Relaxed structures: P63/mmc Al5C3N(0001) on P-6m2 GaSe(0001)

4 cells of Al5C3N(0001) on 3 of GaSe(0001), with [2-1-10] along [1-100]; the film is strained by −2.0% and −2.0% in the plane and +1.0% along its normal. The learned potential PET-MAD placed the film on the substrate, for up to three pairs of terminations. DFT then relaxed up to 6 Å on each side of the interface, with the rest of the substrate held and the rest of the film rigid, and the same atoms of each slab alone.

The interface (40 Al, 24 C, 24 Ga, 8 N and 24 Se atoms), relaxed in r2SCAN+rVV10:
120
Lattice="0 6.5122 0 -5.6397 -3.2561 0 0 0 64.8" pbc="T T F"
Se -3.761 0.003 6.89
Se -0.001 0.003 6.89
Se -1.881 3.259 6.89
Ga -1.882 -1.083 8.052
Ga -3.762 2.173 8.052
Ga -0.002 2.173 8.052
Ga -5.639 -1.085 10.493
Ga -3.759 2.171 10.493
Ga -1.879 5.427 10.493
Se -3.76 0 11.654
Se 0 0 11.654
Se -1.88 3.256 11.654
Se -3.76 -2.171 14.92
Se -1.88 1.085 14.92
Se 0 4.341 14.92
Ga -3.76 0 16.079
Ga 0 0 16.079
Ga -1.88 3.256 16.079
Ga -3.76 0 18.511
Ga 0 0 18.511
Ga -1.88 3.256 18.511
Se -3.76 -2.171 19.669
Se -1.88 1.085 19.669
Se 0 4.341 19.669
Se -3.76 0 22.936
Se 0 0 22.936
Se -1.88 3.256 22.936
Ga -1.88 -1.085 24.093
Ga -3.76 2.171 24.093
Ga 0 2.171 24.093
Ga -1.88 -1.085 26.524
Ga -3.76 2.171 26.524
Ga 0 2.171 26.524
Se -3.76 0 27.682
Se 0 0 27.682
Se -1.88 3.256 27.682
Se -3.76 -2.171 30.948
Se -1.88 1.085 30.948
Se 0 4.341 30.948
Ga -3.759 -0.001 32.102
Ga -0.001 0.003 32.1
Ga -1.879 3.255 32.106
Ga -3.751 -0.002 34.53
Ga -5.634 3.257 34.526
Ga -1.882 3.256 34.54
Se -3.762 -2.17 35.696
Se -5.627 1.091 35.681
Se -1.877 1.079 35.697
Al -2.301 0.679 38.923
Al -5.124 -0.954 38.964
Al -5.13 2.294 38.953
Al -2.31 3.933 38.96
C -3.242 -0.944 39.212
C -0.422 0.671 39.209
C -3.248 2.302 39.206
C -0.432 3.925 39.228
Al -3.241 -0.946 41.148
Al -0.425 0.672 41.145
Al -3.245 2.299 41.144
Al -0.428 3.928 41.158
C -5.123 -0.955 42.153
C -2.303 0.676 42.153
C -5.124 2.302 42.153
C -2.307 3.93 42.153
Al -4.184 0.675 43.154
Al -1.366 2.3 43.154
Al -4.184 3.931 43.152
Al -1.364 5.559 43.154
C -4.184 0.674 45.069
C -1.364 2.302 45.069
C -4.184 3.93 45.069
C -1.364 5.558 45.069
Al -5.124 -0.954 45.377
Al -2.304 0.674 45.377
Al -5.124 2.302 45.377
Al -2.304 3.93 45.377
N -5.125 -0.954 47.393
Al -4.185 0.673 47.391
N -2.305 0.674 47.393
N -5.125 2.302 47.393
Al -1.365 2.301 47.391
Al -4.185 3.929 47.391
N -2.305 3.93 47.393
Al -1.365 5.558 47.391
Al -5.125 -0.957 49.408
Al -2.305 0.671 49.408
Al -5.125 2.299 49.408
Al -2.305 3.927 49.408
C -4.185 0.671 49.717
C -1.365 2.299 49.717
C -4.185 3.927 49.717
C -1.365 5.555 49.717
Al -4.186 0.672 51.634
Al -1.366 2.3 51.634
Al -4.186 3.928 51.634
Al -1.366 5.556 51.634
C -5.125 -0.956 52.633
C -2.305 0.672 52.633
C -5.125 2.3 52.633
C -2.305 3.928 52.633
Al -3.244 -0.956 53.63
Al -0.424 0.672 53.63
Al -3.244 2.301 53.63
Al -0.424 3.929 53.63
C -3.245 -0.959 55.538
C -0.425 0.669 55.538
C -3.245 2.297 55.538
C -0.425 3.925 55.538
Al -5.126 -0.96 55.871
Al -2.306 0.669 55.871
Al -5.126 2.296 55.871
Al -2.306 3.925 55.871
Al -3.246 -0.961 57.785
Al -0.426 0.667 57.785
Al -3.246 2.295 57.785
Al -0.426 3.923 57.785
N -5.125 -0.962 57.923
N -2.305 0.666 57.923
N -5.125 2.295 57.923
N -2.305 3.923 57.923

The strained slab of P63/mmc Al5C3N(0001) alone (40 Al, 24 C and 8 N atoms), relaxed in r2SCAN+rVV10:
72
Lattice="0 6.5122 0 -5.6397 -3.2561 0 0 0 32" pbc="T T F"
Al -5.123 -0.953 6.527
Al -2.303 0.675 6.527
Al -5.123 2.304 6.527
Al -2.303 3.932 6.527
C -3.243 -0.953 6.781
C -0.423 0.676 6.781
C -3.243 2.304 6.781
C -0.424 3.932 6.781
Al -3.243 -0.952 8.716
Al -0.423 0.676 8.716
Al -3.243 2.304 8.716
Al -0.423 3.932 8.716
C -5.122 -0.952 9.722
C -2.303 0.676 9.721
C -5.122 2.304 9.722
C -2.303 3.932 9.721
Al -4.182 0.676 10.721
Al -1.363 2.304 10.721
Al -4.182 3.932 10.721
Al -1.363 5.56 10.722
C -4.182 0.677 12.637
C -1.362 2.305 12.637
C -4.182 3.933 12.637
C -1.362 5.561 12.637
Al -5.122 -0.951 12.945
Al -2.302 0.677 12.945
Al -5.122 2.305 12.945
Al -2.302 3.933 12.945
N -5.123 -0.951 14.961
Al -4.183 0.676 14.959
N -2.303 0.677 14.961
N -5.123 2.305 14.961
Al -1.363 2.305 14.959
Al -4.183 3.933 14.959
N -2.303 3.933 14.961
Al -1.363 5.561 14.959
Al -5.123 -0.954 16.976
Al -2.303 0.674 16.976
Al -5.123 2.302 16.976
Al -2.303 3.93 16.976
C -4.183 0.674 17.285
C -1.363 2.302 17.285
C -4.183 3.93 17.285
C -1.363 5.558 17.285
Al -4.184 0.675 19.201
Al -1.364 2.303 19.201
Al -4.184 3.931 19.201
Al -1.364 5.559 19.201
C -5.123 -0.953 20.201
C -2.303 0.675 20.201
C -5.123 2.303 20.201
C -2.303 3.932 20.201
Al -3.242 -0.952 21.198
Al -0.422 0.676 21.198
Al -3.242 2.304 21.198
Al -0.422 3.932 21.198
C -3.243 -0.956 23.106
C -0.423 0.673 23.106
C -3.243 2.301 23.106
C -0.423 3.929 23.106
Al -5.124 -0.956 23.439
Al -2.304 0.672 23.439
Al -5.124 2.3 23.439
Al -2.304 3.928 23.439
Al -3.244 -0.958 25.353
Al -0.424 0.67 25.353
Al -3.244 2.298 25.353
Al -0.424 3.926 25.353
N -5.123 -0.958 25.491
N -2.303 0.67 25.491
N -5.123 2.298 25.491
N -2.303 3.926 25.491

The interface (40 Al, 24 C, 24 Ga, 8 N and 24 Se atoms), relaxed in r2SCAN+rVV10:
120
Lattice="0 6.5122 0 -5.6397 -3.2561 0 0 0 64.8" pbc="T T F"
Se -3.761 -2.167 6.895
Se -1.881 1.089 6.895
Se -0.001 4.345 6.895
Ga -3.762 0.003 8.057
Ga -0.002 0.003 8.057
Ga -1.882 3.259 8.057
Ga -3.759 0 10.497
Ga -5.639 3.256 10.497
Ga -1.879 3.256 10.497
Se -3.76 -2.171 11.658
Se -1.88 1.085 11.658
Se 0 4.341 11.658
Se -3.76 0 14.925
Se 0 0 14.925
Se -1.88 3.256 14.925
Ga -1.88 -1.085 16.082
Ga -3.76 2.171 16.082
Ga 0 2.171 16.082
Ga -1.88 -1.085 18.514
Ga -3.76 2.171 18.514
Ga 0 2.171 18.514
Se -3.76 0 19.671
Se 0 0 19.671
Se -1.88 3.256 19.671
Se -3.76 -2.171 22.938
Se -1.88 1.085 22.938
Se 0 4.341 22.938
Ga -3.76 0 24.096
Ga 0 0 24.096
Ga -1.88 3.256 24.096
Ga -3.76 0 26.528
Ga 0 0 26.528
Ga -1.88 3.256 26.528
Se -3.76 -2.171 27.686
Se -1.88 1.085 27.686
Se 0 4.341 27.686
Se -3.76 0 30.953
Se 0 0 30.953
Se -1.88 3.256 30.953
Ga -5.639 -1.084 32.105
Ga -3.759 2.172 32.109
Ga -1.881 5.425 32.101
Ga -1.88 -1.083 34.525
Ga -3.757 2.169 34.544
Ga -0.001 2.177 34.534
Se -3.754 -0.004 35.696
Se -0.012 0.004 35.686
Se -1.872 3.264 35.699
Al -1.198 -0.062 38.947
Al -1.217 3.195 38.925
Al -4.029 -1.685 38.962
Al -4.029 1.562 38.959
C -4.979 -0.061 39.212
C -2.147 1.563 39.204
C -4.959 3.194 39.225
C -2.147 4.828 39.206
Al -4.977 -0.06 41.147
Al -2.145 1.568 41.142
Al -2.145 4.825 41.143
Al -4.963 3.196 41.155
C -4.027 -1.686 42.151
C -1.207 -0.059 42.15
C -4.027 1.567 42.151
C -1.21 3.196 42.151
Al -3.088 -0.059 43.15
Al -0.269 1.568 43.151
Al -3.085 3.197 43.151
Al -0.269 4.825 43.151
C -3.087 -0.059 45.067
C -0.267 1.569 45.067
C -3.087 3.197 45.067
C -0.267 4.825 45.067
Al -4.027 -1.687 45.374
Al -1.207 -0.059 45.374
Al -4.027 1.569 45.374
Al -1.207 3.197 45.374
N -4.028 -1.687 47.391
Al -3.089 -0.06 47.389
N -1.208 -0.059 47.391
N -4.028 1.569 47.391
Al -0.269 1.568 47.389
Al -3.089 3.196 47.389
N -1.208 3.197 47.391
Al -0.269 4.824 47.389
Al -4.028 -1.69 49.406
Al -1.208 -0.062 49.406
Al -4.028 1.566 49.406
Al -1.208 3.194 49.406
C -3.089 -0.062 49.714
C -0.269 1.566 49.714
C -3.089 3.194 49.714
C -0.269 4.822 49.714
Al -3.089 -0.061 51.631
Al -0.27 1.567 51.631
Al -3.089 3.195 51.631
Al -0.27 4.823 51.631
C -4.028 -1.689 52.63
C -1.208 -0.061 52.63
C -4.028 1.567 52.63
C -1.208 3.195 52.63
Al -4.967 -0.061 53.627
Al -2.148 1.567 53.627
Al -4.967 3.196 53.627
Al -2.148 4.824 53.627
C -4.968 -0.064 55.535
C -2.148 1.564 55.535
C -4.968 3.192 55.535
C -2.148 4.82 55.535
Al -4.029 -1.693 55.868
Al -1.209 -0.065 55.868
Al -4.029 1.563 55.868
Al -1.209 3.192 55.868
Al -4.969 -0.066 57.783
Al -2.149 1.562 57.783
Al -4.969 3.19 57.783
Al -2.149 4.818 57.783
N -4.028 -1.695 57.92
N -1.208 -0.067 57.92
N -4.028 1.561 57.92
N -1.208 3.19 57.92

The interface (40 Al, 24 C, 24 Ga, 8 N and 24 Se atoms), relaxed in r2SCAN+rVV10:
120
Lattice="0 6.5122 0 -5.6397 -3.2561 0 0 0 64.8" pbc="T T F"
Se -3.761 0.003 6.845
Se -0.001 0.003 6.845
Se -1.881 3.259 6.845
Ga -1.882 -1.083 8.007
Ga -3.762 2.173 8.007
Ga -0.002 2.173 8.007
Ga -5.639 -1.085 10.447
Ga -3.759 2.171 10.447
Ga -1.879 5.427 10.447
Se -3.76 0 11.608
Se 0 0 11.608
Se -1.88 3.256 11.608
Se -3.76 -2.171 14.875
Se -1.88 1.085 14.875
Se 0 4.341 14.875
Ga -3.76 0 16.033
Ga 0 0 16.033
Ga -1.88 3.256 16.033
Ga -3.76 0 18.465
Ga 0 0 18.465
Ga -1.88 3.256 18.465
Se -3.76 -2.171 19.623
Se -1.88 1.085 19.623
Se 0 4.341 19.623
Se -3.76 0 22.89
Se 0 0 22.89
Se -1.88 3.256 22.89
Ga -1.88 -1.085 24.048
Ga -3.76 2.171 24.048
Ga 0 2.171 24.048
Ga -1.88 -1.085 26.479
Ga -3.76 2.171 26.479
Ga 0 2.171 26.479
Se -3.76 0 27.636
Se 0 0 27.636
Se -1.88 3.256 27.636
Se -3.76 -2.171 30.903
Se -1.88 1.085 30.903
Se 0 4.341 30.903
Ga -3.762 -0.002 32.056
Ga -5.638 3.256 32.061
Ga -1.88 3.259 32.058
Ga -3.765 -0.002 34.484
Ga -5.634 3.248 34.494
Ga -1.877 3.261 34.487
Se -1.884 1.084 35.626
Se -5.636 1.08 35.655
Se -3.755 4.343 35.651
N -4.377 -0.52 38.986
N -1.553 1.106 39.006
N -4.378 2.731 38.986
N -1.562 4.362 38.987
Al -3.434 1.105 39.13
Al -0.617 2.736 39.131
Al -3.441 4.361 39.097
Al -0.617 5.987 39.132
Al -4.375 -0.524 41.036
Al -1.554 1.106 41.041
Al -4.375 2.735 41.036
Al -1.564 4.361 41.036
C -3.436 1.105 41.363
C -0.616 2.736 41.363
C -3.44 4.361 41.367
C -0.617 5.987 41.363
Al -3.437 1.106 43.277
Al -0.617 2.735 43.277
Al -3.438 4.362 43.279
Al -0.617 5.988 43.277
C -4.377 -0.523 44.278
C -1.557 1.106 44.278
C -4.377 2.734 44.278
C -1.557 4.362 44.278
Al -5.317 -2.15 45.277
Al -2.497 -0.522 45.277
Al -5.317 1.106 45.277
Al -2.497 2.734 45.277
C -5.319 -2.148 47.194
C -2.499 -0.52 47.194
C -5.319 1.108 47.194
C -2.499 2.736 47.194
Al -4.379 -0.52 47.501
Al -1.559 1.108 47.501
Al -4.379 2.736 47.501
Al -1.559 4.364 47.501
Al -5.318 -2.148 49.517
N -4.378 -0.52 49.517
Al -2.498 -0.52 49.517
Al -5.318 1.108 49.517
N -1.558 1.108 49.517
N -4.378 2.736 49.517
Al -2.498 2.736 49.517
N -1.558 4.364 49.517
Al -4.378 -0.518 51.533
Al -1.558 1.11 51.533
Al -4.378 2.738 51.533
Al -1.558 4.366 51.533
C -5.318 -2.146 51.841
C -2.498 -0.518 51.841
C -5.318 1.11 51.841
C -2.498 2.738 51.841
Al -5.317 -2.151 53.754
Al -2.498 -0.523 53.754
Al -5.317 1.105 53.754
Al -2.498 2.733 53.754
C -4.378 -0.524 54.743
C -1.559 1.104 54.743
C -4.378 2.732 54.743
C -1.559 4.361 54.743
Al -3.436 1.105 55.758
Al -0.616 2.733 55.758
Al -3.436 4.361 55.758
Al -0.616 5.989 55.758
C -3.439 1.104 57.695
C -0.619 2.732 57.695
C -3.439 4.36 57.695
C -0.619 5.988 57.695
Al -4.379 -0.523 57.966
Al -1.559 1.105 57.966
Al -4.379 2.733 57.966
Al -1.559 4.361 57.966

The strained slab of P63/mmc Al5C3N(0001) alone (40 Al, 24 C and 8 N atoms), relaxed in r2SCAN+rVV10:
72
Lattice="0 6.5122 0 -5.6397 -3.2561 0 0 0 32" pbc="T T F"
N -4.377 -0.521 6.511
N -1.557 1.107 6.511
N -4.377 2.735 6.511
N -1.557 4.363 6.511
Al -3.437 1.107 6.646
Al -0.617 2.735 6.646
Al -3.437 4.363 6.646
Al -0.617 5.991 6.646
Al -4.377 -0.521 8.559
Al -1.557 1.107 8.559
Al -4.377 2.735 8.559
Al -1.557 4.363 8.559
C -3.437 1.107 8.886
C -0.617 2.735 8.886
C -3.437 4.363 8.886
C -0.617 5.991 8.886
Al -3.437 1.108 10.8
Al -0.617 2.736 10.8
Al -3.437 4.364 10.8
Al -0.617 5.992 10.8
C -4.377 -0.52 11.8
C -1.557 1.108 11.8
C -4.377 2.736 11.8
C -1.557 4.364 11.8
Al -5.316 -2.148 12.799
Al -2.496 -0.52 12.799
Al -5.316 1.108 12.799
Al -2.496 2.736 12.799
C -5.318 -2.146 14.716
C -2.499 -0.518 14.716
C -5.318 1.11 14.716
C -2.499 2.738 14.716
Al -4.378 -0.518 15.024
Al -1.558 1.11 15.024
Al -4.378 2.738 15.024
Al -1.558 4.366 15.024
Al -5.317 -2.146 17.039
N -4.378 -0.518 17.04
Al -2.498 -0.518 17.039
Al -5.317 1.11 17.039
N -1.558 1.11 17.04
N -4.378 2.738 17.04
Al -2.498 2.738 17.039
N -1.558 4.366 17.04
Al -4.378 -0.516 19.056
Al -1.558 1.112 19.056
Al -4.378 2.74 19.056
Al -1.558 4.368 19.056
C -5.318 -2.144 19.364
C -2.498 -0.516 19.364
C -5.318 1.112 19.364
C -2.498 2.74 19.364
Al -5.317 -2.149 21.277
Al -2.497 -0.521 21.277
Al -5.317 1.107 21.277
Al -2.497 2.735 21.277
C -4.378 -0.521 22.265
C -1.558 1.107 22.265
C -4.378 2.735 22.265
C -1.558 4.363 22.265
Al -3.435 1.108 23.281
Al -0.616 2.736 23.281
Al -3.435 4.364 23.281
Al -0.616 5.992 23.281
C -3.439 1.106 25.217
C -0.619 2.735 25.217
C -3.439 4.363 25.217
C -0.619 5.991 25.217
Al -4.378 -0.521 25.488
Al -1.558 1.107 25.488
Al -4.378 2.736 25.488
Al -1.558 4.364 25.488
